Relaxed structures: Im-3m Nb(110) on R-3m B6As(01-12)

9 cells of Nb(110) on 2 of B6As(01-12), with [1-13] along [01-1-1]; the film is strained by −1.0% and −4.8% in the plane and +4.7% along its normal. The learned potential PET-MAD placed the film on the substrate, for up to three pairs of terminations. DFT then relaxed up to 6 Å on each side of the interface, with the rest of the substrate held and the rest of the film rigid, and the same atoms of each slab alone.

The strained slab of Im-3m Nb(110) alone (Nb45), relaxed in r2SCAN+rVV10:
45
Lattice="5.3108 0 0 0 12.26 0 0 0 23.04" pbc="T T F"
Nb 0.239 0.601 6.728
Nb 3.189 1.963 6.728
Nb 0.829 3.325 6.728
Nb 3.779 4.688 6.728
Nb 1.419 6.05 6.728
Nb 4.369 7.412 6.728
Nb 2.009 8.774 6.728
Nb 4.959 10.136 6.728
Nb 2.599 11.499 6.728
Nb 1.715 1.282 9.082
Nb 4.666 2.644 9.082
Nb 2.305 4.007 9.082
Nb 5.256 5.369 9.082
Nb 2.895 6.731 9.082
Nb 0.535 8.093 9.082
Nb 3.486 9.456 9.082
Nb 1.125 10.818 9.082
Nb 4.076 12.18 9.082
Nb 0.241 0.602 11.518
Nb 3.192 1.964 11.518
Nb 0.831 3.326 11.518
Nb 3.782 4.689 11.518
Nb 1.422 6.051 11.518
Nb 4.372 7.413 11.518
Nb 2.012 8.775 11.518
Nb 4.962 10.138 11.518
Nb 2.602 11.5 11.518
Nb 1.714 1.285 13.958
Nb 4.665 2.647 13.958
Nb 2.305 4.01 13.958
Nb 5.255 5.372 13.958
Nb 2.895 6.734 13.958
Nb 0.534 8.096 13.958
Nb 3.485 9.459 13.958
Nb 1.125 10.821 13.958
Nb 4.075 12.183 13.958
Nb 0.235 0.601 16.275
Nb 3.186 1.963 16.275
Nb 0.825 3.325 16.275
Nb 3.776 4.688 16.275
Nb 1.416 6.05 16.275
Nb 4.366 7.412 16.275
Nb 2.006 8.774 16.275
Nb 4.956 10.136 16.275
Nb 2.596 11.499 16.275
